Relaxed structures: Pm-3m YB6(110) on I-42d CdSnP2(110)

2 cells of YB6(110) on 1 of CdSnP2(110), with [1-1-1] along [1-11]; the film is strained by +2.3% and +0.1% in the plane and −0.2% along its normal. The learned potential PET-MAD placed the film on the substrate, for up to three pairs of terminations. DFT then relaxed up to 6 Å on each side of the interface, with the rest of the substrate held and the rest of the film rigid, and the same atoms of each slab alone.

The interface (48 B, 11 Cd, 22 P, 11 Sn and 8 Y atoms), relaxed in r2SCAN+rVV10:
100
Lattice="7.1345 0 0 -2.2365 6.7749 0 0 0 48" pbc="T T F"
P 2.388 6.079 7.335
P -0.136 2.598 7.608
Sn 6.722 0.167 8.132
Cd 2.161 3.69 8.109
Cd 1.385 6.757 9.645
P 3.621 2.551 9.843
Sn 5.981 3.425 9.761
P -1.054 5.945 9.756
P 0.04 2.584 11.838
Cd 7.121 0.014 11.904
Sn 2.427 3.386 11.893
P 2.462 5.911 11.87
P 3.601 2.514 13.929
Sn 3.567 0 13.962
Cd -1.118 3.388 13.962
P -1.046 5.955 13.995
P 2.521 5.955 16.019
Sn 0 0 16.052
P 0.034 2.514 16.085
Cd 2.449 3.388 16.052
Cd 3.567 0 18.142
Sn -1.118 3.388 18.142
P -1.084 5.902 18.109
P 3.64 2.567 18.175
Cd 0 0 20.232
P 0.072 2.567 20.199
Sn 2.449 3.388 20.232
P 2.483 5.902 20.265
Sn 3.567 0 22.322
P 3.601 2.514 22.289
Cd -1.118 3.388 22.322
P -1.046 5.955 22.355
Cd 2.457 3.391 24.41
P 2.512 5.951 24.374
Sn 4.894 6.764 24.42
P 0.048 2.507 24.454
Cd 3.529 0.032 26.452
P 3.642 2.583 26.524
Sn -1.091 3.339 26.538
P -1.09 5.87 26.492
Cd 6.909 0.013 28.438
P 2.306 5.914 28.585
P 0.113 2.539 28.659
Sn 2.802 3.439 28.752
B 6.094 2.92 30.194
B 1.37 6.238 30.237
B 4.607 3.531 30.392
B 2.346 0.29 30.584
B -0.143 2.183 31.436
B 1.251 1.1 31.466
B 3.684 4.4 31.489
B 2.246 5.476 31.472
Y -0.745 4.85 32.072
Y 4.12 1.589 32.228
B 6.894 0.613 32.291
B 3.705 5.996 32.285
B 1.255 2.627 32.381
B 2.222 3.986 32.382
B 1.191 1.094 33.212
B -0.208 2.111 33.202
B 3.658 4.517 33.245
B 2.277 5.521 33.223
B 2.144 0.428 34.364
B 6.005 2.806 34.357
B 4.613 3.834 34.37
B 1.331 6.215 34.357
B 3.589 0.958 35.231
B 4.574 2.31 35.227
B -1.079 4.336 35.234
B -0.097 5.689 35.225
Y 1.746 3.32 35.252
Y 4.177 6.665 35.284
B 2.159 0.442 36.099
B 6.016 2.821 36.103
B 4.608 3.83 36.099
B 1.331 6.208 36.103
B 1.21 1.088 37.247
B -0.207 2.117 37.247
B 3.66 4.476 37.247
B 2.242 5.504 37.247
B 6.891 0.572 38.06
Y 4.235 1.782 38.086
B 1.227 2.605 38.079
B 2.206 3.959 38.06
Y -0.451 5.17 38.086
B 3.676 5.993 38.079
B 1.207 1.066 38.995
B -0.227 2.103 38.997
B 3.656 4.453 38.995
B 2.222 5.491 38.997
B 2.081 0.398 40.253
B 5.996 2.724 40.253
B 4.53 3.785 40.253
B 1.31 6.112 40.253
Y 1.708 3.281 40.511
Y 4.157 6.669 40.511
B 3.594 0.943 40.723
B 4.492 2.19 40.749
B -1.091 4.33 40.723
B -0.194 5.577 40.749

The strained slab of Pm-3m YB6(110) alone (48 B and 8 Y atoms), relaxed in r2SCAN+rVV10:
56
Lattice="7.1345 0 0 -2.2365 6.7749 0 0 0 24" pbc="T T F"
B 2.317 0.322 6.858
B 5.968 2.841 6.861
B 4.766 3.709 6.858
B 1.282 6.228 6.861
B 1.262 1.071 7.771
B -0.125 2.074 7.774
B 3.711 4.458 7.771
B 2.324 5.461 7.774
Y 4.143 1.592 8.428
Y -0.542 4.979 8.428
B -0.166 0.553 8.679
B 1.301 2.583 8.686
B 2.283 3.941 8.679
B 3.75 5.971 8.686
B 1.27 1.054 9.538
B -0.14 2.073 9.54
B 3.719 4.441 9.538
B 2.309 5.461 9.54
B 2.193 0.357 10.695
B 6.044 2.731 10.697
B 4.642 3.745 10.695
B 1.358 6.118 10.697
B 3.623 0.861 11.581
B 4.605 2.216 11.559
Y 1.744 3.196 11.6
B -1.063 4.249 11.581
B -0.081 5.604 11.559
Y 4.193 6.583 11.6
B 2.179 0.346 12.434
B 6.037 2.725 12.438
B 4.628 3.734 12.434
B 1.351 6.113 12.438
B 1.231 0.992 13.582
B -0.186 2.021 13.582
B 3.68 4.38 13.582
B 2.263 5.409 13.582
B 6.912 0.476 14.395
Y 4.255 1.686 14.422
B 1.248 2.51 14.415
B 2.226 3.863 14.395
Y -0.43 5.074 14.422
B 3.697 5.897 14.415
B 1.227 0.97 15.331
B -0.207 2.007 15.333
B 3.676 4.358 15.331
B 2.243 5.395 15.333
B 2.101 0.302 16.588
B 6.016 2.629 16.588
B 4.55 3.689 16.588
B 1.331 6.016 16.588
Y 1.728 3.186 16.846
Y 4.177 6.573 16.846
B 3.615 0.847 17.058
B 4.512 2.094 17.084
B -1.071 4.235 17.058
B -0.173 5.481 17.084

The interface (48 B, 11 Cd, 22 P, 11 Sn and 8 Y atoms), relaxed in r2SCAN+rVV10:
100
Lattice="7.1345 0 0 -2.2365 6.7749 0 0 0 48" pbc="T T F"
P 2.388 6.079 7.221
P -0.136 2.598 7.494
Sn 6.722 0.167 8.018
Cd 2.161 3.69 7.995
Cd 1.385 6.757 9.531
Sn 5.981 3.425 9.647
P -1.054 5.945 9.642
P 3.621 2.551 9.729
P 0.04 2.584 11.724
Cd 7.121 0.014 11.79
Sn 2.427 3.386 11.779
P 2.462 5.911 11.757
Sn 3.567 0 13.848
P 3.601 2.514 13.815
Cd -1.118 3.388 13.848
P -1.046 5.955 13.881
Sn 0 0 15.938
Cd 2.449 3.388 15.938
P 2.521 5.955 15.905
P 0.034 2.514 15.971
Cd 3.567 0 18.028
Sn -1.118 3.388 18.028
P -1.084 5.902 17.995
P 3.64 2.567 18.061
Cd 0 0 20.118
P 0.072 2.567 20.085
Sn 2.449 3.388 20.118
P 2.483 5.902 20.151
Sn 3.567 0 22.208
P 3.601 2.514 22.175
Cd -1.118 3.388 22.208
P -1.046 5.955 22.241
Sn 7.121 0.012 24.281
P 0.037 2.524 24.327
Cd 2.446 3.394 24.286
P 2.514 5.954 24.267
P -1.059 5.902 26.309
P 3.677 2.534 26.374
Sn -1.082 3.38 26.416
Cd 1.368 6.745 26.418
Sn 2.584 3.403 28.446
Cd 4.909 6.639 28.393
P 0.067 2.63 28.545
P 2.307 5.934 28.612
B 1.09 0.085 30.735
Y 5.402 1.133 30.693
B 2.717 2.139 30.692
B 3.647 3.396 30.687
Y 0.487 4.73 30.652
B 5.086 5.589 30.761
B 2.621 0.568 31.16
B 5.112 3.976 31.16
B 1.228 1.645 31.328
B 3.66 4.96 31.361
B 5.979 3.335 32.439
B 1.283 6.728 32.438
B 0.287 2.329 32.503
B 2.7 5.669 32.503
Y 2.996 2.914 33.166
B 4.949 0.464 33.342
B 5.939 1.831 33.348
Y -1.603 6.307 33.278
B 0.24 3.873 33.356
B 1.223 5.234 33.364
B 3.49 0.001 34.192
B 0.206 2.369 34.245
B 5.929 3.368 34.195
B 2.646 5.747 34.242
B 2.562 0.688 35.356
B 1.155 1.702 35.39
B 5.004 4.064 35.356
B 3.601 5.082 35.387
B 1.134 0.167 36.246
B 2.604 2.202 36.242
B 3.583 3.554 36.246
B 5.053 5.589 36.242
Y 5.475 1.238 36.438
Y 0.79 4.625 36.438
B 2.575 0.682 37.108
B 1.172 1.695 37.106
B 5.024 4.069 37.108
B 3.621 5.083 37.106
B 3.529 0.009 38.242
B 0.236 2.388 38.242
B 5.978 3.396 38.242
B 2.685 5.776 38.242
B 4.957 0.52 39.106
B 5.94 1.877 39.108
B 0.272 3.908 39.106
B 1.254 5.265 39.108
Y 3.093 2.904 39.326
Y -1.593 6.292 39.326
B 0.222 2.4 40.022
B 5.99 3.385 40.018
B 2.671 5.787 40.022
B 1.305 6.773 40.018
B 2.474 0.77 40.892
B 1.288 1.629 40.898
B 4.923 4.157 40.892
B 3.737 5.016 40.898

The strained slab of Pm-3m YB6(110) alone (48 B and 8 Y atoms), relaxed in r2SCAN+rVV10:
56
Lattice="7.1345 0 0 -2.2365 6.7749 0 0 0 24" pbc="T T F"
B 1.094 0.106 6.903
B 2.641 2.245 6.895
B 3.543 3.494 6.903
B 5.09 5.633 6.895
Y 5.434 1.176 7.071
Y 0.749 4.563 7.071
B 2.607 0.643 7.351
B 1.13 1.711 7.35
B 5.056 4.03 7.351
B 3.579 5.098 7.35
B 3.479 0.012 8.654
B 0.259 2.341 8.654
B 5.928 3.4 8.654
B 2.708 5.728 8.654
Y 3.085 2.854 9.547
Y -1.601 6.242 9.547
B 4.944 0.495 9.554
B 5.929 1.858 9.556
B 0.258 3.882 9.554
B 1.244 5.246 9.556
B 0.237 2.358 10.399
B 5.953 3.384 10.399
B 2.686 5.746 10.399
B 1.268 6.771 10.399
B 2.581 0.676 11.557
B 1.172 1.694 11.557
B 5.03 4.063 11.557
B 3.621 5.081 11.557
B 1.142 0.17 12.431
B 2.612 2.205 12.426
B 3.591 3.558 12.431
B 5.061 5.593 12.426
Y 5.483 1.241 12.622
Y 0.798 4.629 12.622
B 2.583 0.685 13.292
B 1.18 1.699 13.291
B 5.032 4.073 13.292
B 3.629 5.086 13.291
B 3.537 0.012 14.427
B 0.244 2.392 14.426
B 5.986 3.4 14.427
B 2.694 5.779 14.426
B 4.965 0.524 15.29
B 5.948 1.881 15.292
B 0.28 3.911 15.29
B 1.262 5.269 15.292
Y 3.101 2.908 15.511
Y -1.585 6.296 15.511
B 3.549 0.002 16.202
B 0.23 2.403 16.206
B 5.998 3.389 16.202
B 2.679 5.791 16.206
B 2.483 0.773 17.076
B 1.296 1.633 17.083
B 4.932 4.161 17.076
B 3.745 5.02 17.083
